Relaxed crystal structures

BaHg2Bi (Fm-3m), relaxed in r2SCAN+rVV10:
{"group": "Fm-3m", "cell": {"a": 7.863}, "sites": [["Ba", "4a", 0, 0, 0], ["Hg", "8c", 0.25, 0.25, 0.25], ["Bi", "4b", 0.5, 0.5, 0.5]]}

BaHg (Pm-3m), relaxed in r2SCAN+rVV10:
{"group": "Pm-3m", "cell": {"a": 4.119}, "sites": [["Ba", "1a", 0, 0, 0], ["Hg", "1b", 0.5, 0.5, 0.5]]}

BaHg2 (Imma), relaxed in r2SCAN+rVV10:
{"group": "Imma", "cell": {"a": 5.162, "b": 7.936, "c": 8.878}, "sites": [["Ba", "4e", 0, 0.25, 0.5338], ["Hg", "8h", 0, 0.0435, 0.1657]]}

Ba2Hg (I4/mmm), relaxed in r2SCAN+rVV10:
{"group": "I4/mmm", "cell": {"a": 4.181, "c": 15.185}, "sites": [["Hg", "2a", 0, 0, 0], ["Ba", "4e", 0, 0, 0.3725]]}

Li6HgBi (P4/mmm), relaxed in r2SCAN+rVV10:
{"group": "P4/mmm", "cell": {"a": 4.553, "c": 6.843}, "sites": [["Bi", "1a", 0, 0, 0], ["Hg", "1d", 0.5, 0.5, 0.5], ["Li", "1c", 0.5, 0.5, 0], ["Li", "1b", 0, 0, 0.5], ["Li", "4i", 0, 0.5, 0.2547]]}

Na5BaHg2 (P4/mmm), relaxed in r2SCAN+rVV10:
{"group": "P4/mmm", "cell": {"a": 4.058, "c": 15.635}, "sites": [["Ba", "1a", 0, 0, 0], ["Hg", "2h", 0.5, 0.5, 0.1337], ["Na", "2g", 0, 0, 0.2301], ["Na", "2h", 0.5, 0.5, 0.3571], ["Na", "1b", 0, 0, 0.5]]}

Li6HgBi (R-3m), relaxed in r2SCAN+rVV10:
{"group": "R-3m", "cell": {"a": 4.623, "c": 23.097}, "sites": [["Bi", "3a", 0, 0, 0], ["Hg", "3b", 0, 0, 0.5], ["Li", "6c", 0, 0, 0.1274], ["Li", "6c", 0, 0, 0.2539], ["Li", "6c", 0, 0, 0.3775]]}

Li5HgBi (R3m), relaxed in r2SCAN:
{"group": "R3m", "cell": {"a": 4.67, "c": 20.439}, "sites": [["Bi", "3a", 0, 0, 0], ["Hg", "3a", 0, 0, 0.1538], ["Li", "3a", 0, 0, 0.2865], ["Li", "3a", 0, 0, 0.4306], ["Li", "3a", 0, 0, 0.5721], ["Li", "3a", 0, 0, 0.7171], ["Li", "3a", 0, 0, 0.8596]]}

Li5BaHg2 (R-3m), relaxed in r2SCAN:
{"group": "R-3m", "cell": {"a": 4.791, "c": 27.289}, "sites": [["Ba", "3a", 0, 0, 0], ["Li", "3b", 0, 0, 0.5], ["Li", "6c", 0, 0, 0.1335], ["Hg", "6c", 0, 0, 0.2383], ["Li", "6c", 0, 0, 0.4095]]}

Li5Hg2Bi (P4/mmm), relaxed in r2SCAN+rVV10:
{"group": "P4/mmm", "cell": {"a": 4.512, "c": 7.216}, "sites": [["Bi", "1a", 0, 0, 0], ["Hg", "1d", 0.5, 0.5, 0.5], ["Li", "1c", 0.5, 0.5, 0], ["Hg", "1b", 0, 0, 0.5], ["Li", "4i", 0, 0.5, 0.257]]}

Li6HgBi (P-6m2), relaxed in r2SCAN+rVV10:
{"group": "P-6m2", "cell": {"a": 4.688, "c": 8.527}, "sites": [["Bi", "1c", "1/3", "2/3", 0], ["Hg", "1f", "2/3", "1/3", 0.5], ["Li", "1a", 0, 0, 0], ["Li", "1b", 0, 0, 0.5], ["Li", "2h", "1/3", "2/3", 0.3311], ["Li", "2i", "2/3", "1/3", 0.1631]]}

Li6HgBi (R-3m), relaxed in PBEsol:
{"group": "R-3m", "cell": {"a": 4.613, "c": 22.964}, "sites": [["Bi", "3a", 0, 0, 0], ["Hg", "3b", 0, 0, 0.5], ["Li", "6c", 0, 0, 0.1275], ["Li", "6c", 0, 0, 0.2535], ["Li", "6c", 0, 0, 0.3775]]}
